Relaxed structures: Fm-3m Au(111) on Pnnm CuSe2(010)

8 cells of Au(111) on 3 of CuSe2(010), with [1-21] along [100]; the film is strained by −0.6% and −3.6% in the plane and +2.8% along its normal. The learned potential PET-MAD placed the film on the substrate, for up to three pairs of terminations. DFT then relaxed up to 6 Å on each side of the interface, with the rest of the substrate held and the rest of the film rigid, and the same atoms of each slab alone.

The interface (Au40Cu12Se24), relaxed in r2SCAN+rVV10:
76
Lattice="0 5.006 0 -11.2114 0 0 0 0 36" pbc="T T F"
Se -7.483 3.913 6.528
Se -3.746 3.913 6.528
Se -0.009 3.913 6.528
Cu -9.351 2.552 7.44
Cu -5.614 2.552 7.44
Cu -1.877 2.552 7.44
Se -7.48 0.889 7.801
Se -3.743 0.889 7.801
Se -0.006 0.889 7.801
Se -9.348 3.469 9.72
Se -5.611 3.469 9.72
Se -1.874 3.469 9.72
Cu -7.481 0.02 10.352
Cu -3.744 0.02 10.352
Cu -0.006 0.02 10.352
Se -9.347 1.563 11.082
Se -5.609 1.563 11.082
Se -1.872 1.563 11.082
Se -7.474 4.041 12.792
Se -3.728 4.056 12.82
Se -0.008 4.057 12.82
Cu -9.349 2.515 13.502
Cu -5.598 2.514 13.502
Cu -1.868 2.516 13.522
Se -7.473 0.931 14.159
Se -3.73 0.94 14.207
Se -0.005 0.941 14.208
Se -9.334 3.4 15.982
Se -5.606 3.399 15.982
Se -1.865 3.448 16.023
Cu -11.202 4.917 16.512
Cu -7.47 4.905 16.452
Cu -3.739 4.919 16.516
Se -9.302 1.348 17.255
Se -5.637 1.347 17.253
Se -1.865 1.433 17.364
Au -10.278 4.504 19.566
Au -7.442 4.527 19.553
Au -4.602 4.507 19.557
Au -3.241 2.016 19.668
Au -0.431 2.012 19.668
Au -8.844 2.053 19.681
Au -6.038 2.055 19.682
Au -1.833 4.479 19.678
Au -8.832 0.329 22.053
Au -6.043 0.328 22.051
Au -3.248 0.338 22.076
Au -0.419 0.338 22.078
Au -10.248 2.844 22.07
Au -7.439 2.838 22.054
Au -4.629 2.845 22.067
Au -1.833 2.837 22.108
Au -10.24 1.2 24.485
Au -7.437 1.2 24.485
Au -4.635 1.2 24.485
Au -1.832 1.2 24.485
Au -8.839 3.703 24.485
Au -6.036 3.703 24.485
Au -3.233 3.703 24.485
Au -0.43 3.703 24.485
Au -8.838 2.043 26.93
Au -6.035 2.043 26.93
Au -3.232 2.043 26.93
Au -0.429 2.043 26.93
Au -10.239 4.546 26.93
Au -7.437 4.546 26.93
Au -4.634 4.546 26.93
Au -1.831 4.546 26.93
Au -8.837 0.377 29.439
Au -6.034 0.377 29.439
Au -3.231 0.377 29.439
Au -0.428 0.377 29.439
Au -10.238 2.88 29.439
Au -7.435 2.88 29.439
Au -4.632 2.88 29.439
Au -1.829 2.88 29.439

The strained slab of Fm-3m Au(111) alone (Au40), relaxed in r2SCAN+rVV10:
40
Lattice="0 5.006 0 -11.2114 0 0 0 0 23.04" pbc="T T F"
Au -8.84 1.956 6.658
Au -6.037 1.956 6.658
Au -3.235 1.957 6.658
Au -0.432 1.956 6.657
Au -10.242 4.459 6.658
Au -7.439 4.459 6.658
Au -4.636 4.46 6.658
Au -1.833 4.46 6.657
Au -8.841 0.304 9.122
Au -6.038 0.304 9.122
Au -3.235 0.304 9.122
Au -0.432 0.304 9.122
Au -10.242 2.807 9.122
Au -7.439 2.807 9.122
Au -4.636 2.807 9.122
Au -1.833 2.807 9.122
Au -10.236 1.155 11.523
Au -7.433 1.155 11.523
Au -4.63 1.155 11.523
Au -1.828 1.155 11.523
Au -8.835 3.658 11.523
Au -6.032 3.658 11.523
Au -3.229 3.658 11.523
Au -0.426 3.658 11.523
Au -8.834 1.997 13.967
Au -6.031 1.997 13.967
Au -3.228 1.997 13.967
Au -0.425 1.997 13.967
Au -10.235 4.5 13.967
Au -7.433 4.5 13.967
Au -4.63 4.5 13.967
Au -1.827 4.5 13.967
Au -8.833 0.331 16.477
Au -6.03 0.331 16.477
Au -3.227 0.331 16.477
Au -0.424 0.331 16.477
Au -10.234 2.834 16.477
Au -7.431 2.834 16.477
Au -4.628 2.834 16.477
Au -1.825 2.834 16.477
